Relaxed structures: K2Na2TiTe4

Biaxial strain was applied to K2Na2TiTe4 in the (100) plane. Positive strain is tensile. Indices refer to the conventional cell of the ordered crystal (C222). The atoms and the rest of the lattice relaxed, so that the only stress is the imposed one.

K2Na2TiTe4 (C222), relaxed in PBEsol:
{"group": "C222", "cell": {"a": 6.941, "b": 14.31, "c": 7.081}, "sites": [["K", "4k", 0.25, 0.25, 0.2201], ["Na", "2a", 0, 0, 0], ["Na", "2c", 0, 0.5, 0.5], ["Te", "8l", 0.2065, 0.386, 0.7925], ["Ti", "2b", 0, 0.5, 0]]}

K2Na2TiTe4 (C222), relaxed in r2SCAN:
{"group": "C222", "cell": {"a": 6.998, "b": 14.671, "c": 7.156}, "sites": [["K", "4k", 0.25, 0.25, 0.2157], ["Na", "2a", 0, 0, 0], ["Na", "2c", 0, 0.5, 0.5], ["Te", "8l", 0.2066, 0.3892, 0.7925], ["Ti", "2b", 0, 0.5, 0]]}

K2Na2TiTe4 (C222), relaxed in HISS:
{"group": "C222", "cell": {"a": 7.047, "b": 14.692, "c": 7.324}, "sites": [["K", "4k", 0.25, 0.25, 0.1999], ["Na", "2a", 0, 0, 0], ["Na", "2c", 0, 0.5, 0.5], ["Te", "8l", 0.2022, 0.3911, 0.7969], ["Ti", "2b", 0, 0.5, 0]]}

K2Na2TiTe4 (C222), -2% biaxial strain in the (100) plane, relaxed in HSE06:
{"group": "C222", "cell": {"a": 7.102, "b": 14.427, "c": 7.15}, "sites": [["K", "4k", 0.25, 0.25, 0.2152], ["Na", "2a", 0, 0, 0], ["Na", "2c", 0, 0.5, 0.5], ["Te", "8l", 0.2045, 0.389, 0.7937], ["Ti", "2b", 0, 0.5, 0]]}

K2Na2TiTe4 (C222), -2% biaxial strain in the (100) plane, relaxed in PBEsol:
{"group": "C222", "cell": {"a": 7.024, "b": 14.024, "c": 6.94}, "sites": [["K", "4k", 0.25, 0.25, 0.2356], ["Na", "2a", 0, 0, 0], ["Na", "2c", 0, 0.5, 0.5], ["Te", "8l", 0.2075, 0.3844, 0.7907], ["Ti", "2b", 0, 0.5, 0]]}

K2Na2TiTe4 (C222), -2% biaxial strain in the (100) plane, relaxed in r2SCAN:
{"group": "C222", "cell": {"a": 7.075, "b": 14.376, "c": 7.014}, "sites": [["K", "4k", 0.25, 0.25, 0.2305], ["Na", "2a", 0, 0, 0], ["Na", "2c", 0, 0.5, 0.5], ["Te", "8l", 0.2076, 0.3876, 0.7906], ["Ti", "2b", 0, 0.5, 0]]}

K2Na2TiTe4 (C222), -2% biaxial strain in the (100) plane, relaxed in HISS:
{"group": "C222", "cell": {"a": 7.116, "b": 14.398, "c": 7.175}, "sites": [["K", "4k", 0.25, 0.25, 0.2141], ["Na", "2a", 0, 0, 0], ["Na", "2c", 0, 0.5, 0.5], ["Te", "8l", 0.2033, 0.3894, 0.795], ["Ti", "2b", 0, 0.5, 0]]}

K2Na2TiTe4 (C222), -1% biaxial strain in the (100) plane, relaxed in HSE06:
{"group": "C222", "cell": {"a": 7.065, "b": 14.574, "c": 7.223}, "sites": [["K", "4k", 0.25, 0.25, 0.2081], ["Na", "2a", 0, 0, 0], ["Na", "2c", 0, 0.5, 0.5], ["Te", "8l", 0.204, 0.3898, 0.7946], ["Ti", "2b", 0, 0.5, 0]]}

K2Na2TiTe4 (C222), -1% biaxial strain in the (100) plane, relaxed in PBEsol:
{"group": "C222", "cell": {"a": 6.98, "b": 14.167, "c": 7.011}, "sites": [["K", "4k", 0.25, 0.25, 0.2278], ["Na", "2a", 0, 0, 0], ["Na", "2c", 0, 0.5, 0.5], ["Te", "8l", 0.207, 0.3852, 0.7916], ["Ti", "2b", 0, 0.5, 0]]}

K2Na2TiTe4 (C222), -1% biaxial strain in the (100) plane, relaxed in r2SCAN:
{"group": "C222", "cell": {"a": 7.034, "b": 14.523, "c": 7.086}, "sites": [["K", "4k", 0.25, 0.25, 0.2229], ["Na", "2a", 0, 0, 0], ["Na", "2c", 0, 0.5, 0.5], ["Te", "8l", 0.2072, 0.3883, 0.7916], ["Ti", "2b", 0, 0.5, 0]]}

K2Na2TiTe4 (C222), -1% biaxial strain in the (100) plane, relaxed in HISS:
{"group": "C222", "cell": {"a": 7.08, "b": 14.545, "c": 7.249}, "sites": [["K", "4k", 0.25, 0.25, 0.2068], ["Na", "2a", 0, 0, 0], ["Na", "2c", 0, 0.5, 0.5], ["Te", "8l", 0.2028, 0.3902, 0.7959], ["Ti", "2b", 0, 0.5, 0]]}

K2Na2TiTe4 (C222), +1% biaxial strain in the (100) plane, relaxed in HSE06:
{"group": "C222", "cell": {"a": 7.0, "b": 14.868, "c": 7.368}, "sites": [["K", "4k", 0.25, 0.25, 0.1945], ["Na", "2a", 0, 0, 0], ["Na", "2c", 0, 0.5, 0.5], ["Te", "8l", 0.203, 0.3916, 0.7965], ["Ti", "2b", 0, 0.5, 0]]}

K2Na2TiTe4 (C222), +1% biaxial strain in the (100) plane, relaxed in PBEsol:
{"group": "C222", "cell": {"a": 6.907, "b": 14.454, "c": 7.152}, "sites": [["K", "4k", 0.25, 0.25, 0.2128], ["Na", "2a", 0, 0, 0], ["Na", "2c", 0, 0.5, 0.5], ["Te", "8l", 0.2059, 0.3869, 0.7934], ["Ti", "2b", 0, 0.5, 0]]}

K2Na2TiTe4 (C222), +1% biaxial strain in the (100) plane, relaxed in r2SCAN:
{"group": "C222", "cell": {"a": 6.965, "b": 14.816, "c": 7.229}, "sites": [["K", "4k", 0.25, 0.25, 0.2085], ["Na", "2a", 0, 0, 0], ["Na", "2c", 0, 0.5, 0.5], ["Te", "8l", 0.2061, 0.39, 0.7934], ["Ti", "2b", 0, 0.5, 0]]}

K2Na2TiTe4 (C222), +1% biaxial strain in the (100) plane, relaxed in HISS:
{"group": "C222", "cell": {"a": 7.017, "b": 14.839, "c": 7.395}, "sites": [["K", "4k", 0.25, 0.25, 0.1935], ["Na", "2a", 0, 0, 0], ["Na", "2c", 0, 0.5, 0.5], ["Te", "8l", 0.2017, 0.3919, 0.7979], ["Ti", "2b", 0, 0.5, 0]]}

K2Na2TiTe4 (C222), +2% biaxial strain in the (100) plane, relaxed in HSE06:
{"group": "C222", "cell": {"a": 6.973, "b": 15.015, "c": 7.441}, "sites": [["K", "4k", 0.25, 0.25, 0.1884], ["Na", "2a", 0, 0, 0], ["Na", "2c", 0, 0.5, 0.5], ["Te", "8l", 0.2024, 0.3924, 0.7975], ["Ti", "2b", 0, 0.5, 0]]}

K2Na2TiTe4 (C222), +2% biaxial strain in the (100) plane, relaxed in PBEsol:
{"group": "C222", "cell": {"a": 6.874, "b": 14.597, "c": 7.223}, "sites": [["K", "4k", 0.25, 0.25, 0.2056], ["Na", "2a", 0, 0, 0], ["Na", "2c", 0, 0.5, 0.5], ["Te", "8l", 0.2055, 0.3878, 0.7943], ["Ti", "2b", 0, 0.5, 0]]}

K2Na2TiTe4 (C222), +2% biaxial strain in the (100) plane, relaxed in r2SCAN:
{"group": "C222", "cell": {"a": 6.934, "b": 14.963, "c": 7.3}, "sites": [["K", "4k", 0.25, 0.25, 0.2019], ["Na", "2a", 0, 0, 0], ["Na", "2c", 0, 0.5, 0.5], ["Te", "8l", 0.2056, 0.3909, 0.7944], ["Ti", "2b", 0, 0.5, 0]]}

K2Na2TiTe4 (C222), +2% biaxial strain in the (100) plane, relaxed in HISS:
{"group": "C222", "cell": {"a": 6.99, "b": 14.986, "c": 7.468}, "sites": [["K", "4k", 0.25, 0.25, 0.1875], ["Na", "2a", 0, 0, 0], ["Na", "2c", 0, 0.5, 0.5], ["Te", "8l", 0.2011, 0.3928, 0.7989], ["Ti", "2b", 0, 0.5, 0]]}

K2Na2TiTe4 (C222), +2% biaxial strain in the (100) plane, other dimensions held, relaxed in HSE06:
{"group": "C222", "cell": {"a": 7.033, "b": 15.015, "c": 7.441}, "sites": [["K", "4k", 0.25, 0.25, 0.1875], ["Na", "2a", 0, 0, 0], ["Na", "2c", 0, 0.5, 0.5], ["Te", "8l", 0.2018, 0.3927, 0.7979], ["Ti", "2b", 0, 0.5, 0]]}

K2Na2TiTe4 (C222), +2% biaxial strain in the (100) plane, other dimensions held, relaxed in PBEsol:
{"group": "C222", "cell": {"a": 6.941, "b": 14.597, "c": 7.223}, "sites": [["K", "4k", 0.25, 0.25, 0.2048], ["Na", "2a", 0, 0, 0], ["Na", "2c", 0, 0.5, 0.5], ["Te", "8l", 0.2047, 0.3881, 0.7948], ["Ti", "2b", 0, 0.5, 0]]}

K2Na2TiTe4 (C222), +2% biaxial strain in the (100) plane, other dimensions held, relaxed in r2SCAN:
{"group": "C222", "cell": {"a": 6.997, "b": 14.963, "c": 7.3}, "sites": [["K", "4k", 0.25, 0.25, 0.2011], ["Na", "2a", 0, 0, 0], ["Na", "2c", 0, 0.5, 0.5], ["Te", "8l", 0.2049, 0.3912, 0.7949], ["Ti", "2b", 0, 0.5, 0]]}

K2Na2TiTe4 (C222), +2% biaxial strain in the (100) plane, other dimensions held, relaxed in HISS:
{"group": "C222", "cell": {"a": 7.047, "b": 14.986, "c": 7.468}, "sites": [["K", "4k", 0.25, 0.25, 0.1867], ["Na", "2a", 0, 0, 0], ["Na", "2c", 0, 0.5, 0.5], ["Te", "8l", 0.2006, 0.3931, 0.7993], ["Ti", "2b", 0, 0.5, 0]]}
